Relaxed structures from a DFT study of the etch step (*Ge)3GeF + HF(g) → (*Ge)2GeF2 + *GeH (HF breaking the Ge-Ge back bond) on Ge(111), with one H on each top Ge atom

They can include metastable forms, forms that only their symmetry keeps from distorting, and reference structures, such as a clean host or a free molecule. Many lattices were held, and may come from another functional. Learned potentials proposed many of the starting structures, and made any amorphous part.

A slab (2 F, 54 Ge and 18 H atoms), relaxed in r2SCAN+rVV10 with the first 27 atoms held:
74
Lattice="11.9997 0 0 -5.9999 10.3921 0 0 0 25" pbc="T T F"
H 0 0 6
H 4 0 6
H 8 0 6
H -2 3.464 6
H 2 3.464 6
H 6 3.464 6
H -4 6.928 6
H 0 6.928 6
H 4 6.928 6
Ge 0 0 7.541
Ge 4 0 7.541
Ge 8 0 7.541
Ge -2 3.464 7.541
Ge 2 3.464 7.541
Ge 6 3.464 7.541
Ge -4 6.928 7.541
Ge 0 6.928 7.541
Ge 4 6.928 7.541
Ge 0 2.309 8.358
Ge 4 2.309 8.358
Ge 8 2.309 8.358
Ge -2 5.773 8.358
Ge 2 5.773 8.358
Ge 6 5.773 8.358
Ge -4 9.237 8.358
Ge 0 9.237 8.358
Ge 4 9.237 8.358
Ge 0.007 2.322 10.798
Ge 4.001 2.314 10.798
Ge 8.003 2.326 10.799
Ge -1.989 5.793 10.79
Ge 2.008 5.786 10.797
Ge 6.004 5.788 10.799
Ge -3.997 9.254 10.796
Ge 0.004 9.259 10.796
Ge 4.005 9.256 10.797
Ge 2.004 1.167 11.637
Ge 6.006 1.173 11.629
Ge 10.005 1.171 11.618
Ge 0.006 4.631 11.608
Ge 4.007 4.624 11.615
Ge 8.011 4.638 11.606
Ge -1.993 8.099 11.61
Ge 2.006 8.098 11.61
Ge 6.006 8.098 11.614
Ge 0.004 4.622 14.046
Ge 8.019 4.635 14.046
Ge -1.994 8.089 14.048
Ge 6.001 1.146 14.081
Ge 2.009 1.159 14.087
Ge 10.004 1.158 14.06
Ge 3.986 4.597 14.064
Ge 1.979 8.096 14.055
Ge 6.027 8.104 14.055
Ge -1.992 3.467 14.839
Ge 6.019 3.475 14.809
Ge -3.988 6.936 14.844
Ge -0.005 6.924 14.841
Ge 4.007 6.933 14.753
Ge 0.003 0.01 14.859
Ge 8.01 0.003 14.855
Ge 1.984 3.466 14.871
Ge -1.997 10.379 14.87
H -1.994 3.474 16.388
H 1.958 3.499 16.412
H 6.089 3.525 16.373
H -3.983 6.93 16.392
H -0.003 6.924 16.388
H -1.988 10.315 16.411
H 2.013 10.387 16.403
H 5.996 10.386 16.406
F 4.02 6.922 16.525
H 4.829 2.833 17.218
F 4.101 2.323 17.5

A slab (2 F, 54 Ge and 18 H atoms), relaxed in r2SCAN+rVV10 with the first 27 atoms held:
74
Lattice="11.9997 0 0 -5.9999 10.3921 0 0 0 25" pbc="T T F"
H 0 0 6
H 4 0 6
H 8 0 6
H -2 3.464 6
H 2 3.464 6
H 6 3.464 6
H -4 6.928 6
H 0 6.928 6
H 4 6.928 6
Ge 0 0 7.541
Ge 4 0 7.541
Ge 8 0 7.541
Ge -2 3.464 7.541
Ge 2 3.464 7.541
Ge 6 3.464 7.541
Ge -4 6.928 7.541
Ge 0 6.928 7.541
Ge 4 6.928 7.541
Ge 0 2.309 8.358
Ge 4 2.309 8.358
Ge 8 2.309 8.358
Ge -2 5.773 8.358
Ge 2 5.773 8.358
Ge 6 5.773 8.358
Ge -4 9.237 8.358
Ge 0 9.237 8.358
Ge 4 9.237 8.358
Ge -0.004 2.296 10.799
Ge 3.999 2.296 10.786
Ge 8.007 2.299 10.799
Ge -1.995 5.764 10.796
Ge 1.999 5.768 10.798
Ge 6.007 5.767 10.798
Ge -3.993 9.23 10.794
Ge -0.001 9.234 10.794
Ge 4.003 9.235 10.8
Ge 2.003 1.147 11.608
Ge 10.002 1.143 11.645
Ge 6.003 1.15 11.608
Ge 0.004 4.605 11.616
Ge 4.005 4.605 11.594
Ge 8.006 4.608 11.617
Ge -1.994 8.072 11.615
Ge 2.002 8.079 11.616
Ge 6.006 8.079 11.617
Ge 2.01 1.142 14.045
Ge 6.011 1.142 14.047
Ge 4.016 4.561 14.033
Ge 10.009 1.141 14.097
Ge 0.014 4.607 14.06
Ge 8.015 4.61 14.06
Ge -1.986 8.075 14.059
Ge 1.981 8.1 14.068
Ge 6.042 8.102 14.068
Ge 4.013 6.898 14.694
Ge 2.011 3.445 14.842
Ge 6.023 3.446 14.845
Ge -1.988 10.386 14.836
Ge 0.024 0.009 14.88
Ge 7.999 0.006 14.882
Ge -1.985 3.458 14.854
Ge -3.979 6.915 14.851
Ge 0.007 6.911 14.852
H 0.104 0.027 16.418
H 7.928 0.022 16.421
H 2.032 3.448 16.39
H -1.982 3.481 16.403
H 6.005 3.45 16.393
H -3.975 6.92 16.399
H 0.009 6.916 16.4
H -1.987 10.39 16.385
F 4.015 6.798 16.513
H 4.022 8.238 17.151
F 4.029 9.17 17.319

A slab (2 F, 54 Ge and 18 H atoms), relaxed in r2SCAN+rVV10 with the first 27 atoms held:
74
Lattice="11.9997 0 0 -5.9999 10.3921 0 0 0 25" pbc="T T F"
H 0 0 6
H 4 0 6
H 8 0 6
H -2 3.464 6
H 2 3.464 6
H 6 3.464 6
H -4 6.928 6
H 0 6.928 6
H 4 6.928 6
Ge 0 0 7.541
Ge 4 0 7.541
Ge 8 0 7.541
Ge -2 3.464 7.541
Ge 2 3.464 7.541
Ge 6 3.464 7.541
Ge -4 6.928 7.541
Ge 0 6.928 7.541
Ge 4 6.928 7.541
Ge 0 2.309 8.358
Ge 4 2.309 8.358
Ge 8 2.309 8.358
Ge -2 5.773 8.358
Ge 2 5.773 8.358
Ge 6 5.773 8.358
Ge -4 9.237 8.358
Ge 0 9.237 8.358
Ge 4 9.237 8.358
Ge 0.013 2.321 10.796
Ge 4.012 2.308 10.793
Ge 8.015 2.324 10.799
Ge -1.991 5.783 10.799
Ge 2.008 5.781 10.795
Ge 6.017 5.781 10.798
Ge 0.008 9.243 10.793
Ge -3.985 9.251 10.793
Ge 4.01 9.251 10.796
Ge 2.012 1.164 11.621
Ge 6.018 1.16 11.611
Ge 10.015 1.166 11.615
Ge 0.011 4.628 11.618
Ge 4.012 4.62 11.596
Ge 8.015 4.629 11.637
Ge -1.989 8.091 11.616
Ge 2.012 8.091 11.609
Ge 6.015 8.094 11.603
Ge 3.995 4.597 14.037
Ge 6.038 8.099 14.044
Ge 6.009 1.142 14.055
Ge 2.008 1.157 14.065
Ge 10.012 1.162 14.057
Ge 0.005 4.623 14.061
Ge 8.023 4.629 14.089
Ge -1.993 8.084 14.059
Ge 1.985 8.097 14.053
Ge 4.015 6.93 14.735
Ge 0.008 0.005 14.847
Ge 8.016 0.006 14.847
Ge 2.001 3.463 14.848
Ge 6.004 3.459 14.812
Ge -1.993 10.39 14.85
Ge -1.98 3.46 14.868
Ge -3.986 6.939 14.869
Ge 0.004 6.928 14.85
H 8.009 0.003 16.394
H -1.957 3.444 16.412
H 5.927 3.423 16.375
H 2.018 3.466 16.395
H 0.008 6.932 16.397
H -3.991 6.967 16.413
H -5.988 10.386 16.394
H -1.985 10.391 16.399
F 4.028 6.906 16.506
H 7.1 4.17 17.376
F 7.872 4.518 17.762

A slab (2 F, 54 Ge and 18 H atoms), relaxed in r2SCAN+rVV10 with the first 27 atoms held:
74
Lattice="11.9997 0 0 -5.9999 10.3921 0 0 0 25" pbc="T T F"
H 0 0 6
H 4 0 6
H 8 0 6
H -2 3.464 6
H 2 3.464 6
H 6 3.464 6
H -4 6.928 6
H 0 6.928 6
H 4 6.928 6
Ge 0 0 7.541
Ge 4 0 7.541
Ge 8 0 7.541
Ge -2 3.464 7.541
Ge 2 3.464 7.541
Ge 6 3.464 7.541
Ge -4 6.928 7.541
Ge 0 6.928 7.541
Ge 4 6.928 7.541
Ge 0 2.309 8.358
Ge 4 2.309 8.358
Ge 8 2.309 8.358
Ge -2 5.773 8.358
Ge 2 5.773 8.358
Ge 6 5.773 8.358
Ge -4 9.237 8.358
Ge 0 9.237 8.358
Ge 4 9.237 8.358
Ge 0.001 2.298 10.795
Ge 3.998 2.29 10.792
Ge 8.002 2.301 10.795
Ge -1.999 5.763 10.796
Ge 1.996 5.759 10.796
Ge 6.005 5.767 10.8
Ge -3.995 9.225 10.797
Ge -0.001 9.231 10.791
Ge 4.009 9.226 10.798
Ge 2 1.141 11.615
Ge 6.003 1.145 11.613
Ge 10.002 1.143 11.613
Ge -0.001 4.604 11.618
Ge 4.002 4.602 11.6
Ge 8.003 4.607 11.621
Ge -1.994 8.07 11.615
Ge 2.002 8.072 11.598
Ge 6.009 8.073 11.637
Ge 4.001 4.57 14.042
Ge 1.967 8.092 14.039
Ge 1.999 1.142 14.057
Ge 5.995 1.141 14.055
Ge 10.005 1.142 14.054
Ge -0.003 4.605 14.061
Ge 8.002 4.61 14.064
Ge -2 8.069 14.057
Ge 6.043 8.096 14.097
Ge 3.993 6.913 14.701
Ge 1.996 3.449 14.846
Ge 6.008 3.448 14.846
Ge 9.999 3.448 14.848
Ge -0.003 6.912 14.844
Ge -2.002 10.378 14.844
Ge 2.003 10.391 14.841
Ge 0.003 0.013 14.879
Ge -3.977 6.906 14.88
H 0.008 0.049 16.42
H 5.995 3.449 16.394
H 10.005 3.447 16.397
H 2.014 3.451 16.394
H -3.944 6.896 16.422
H 0.011 6.924 16.392
H -1.996 10.379 16.392
H 2.002 10.376 16.389
F 3.923 6.874 16.517
H 5.113 7.583 17.318
F 5.886 8.035 17.617
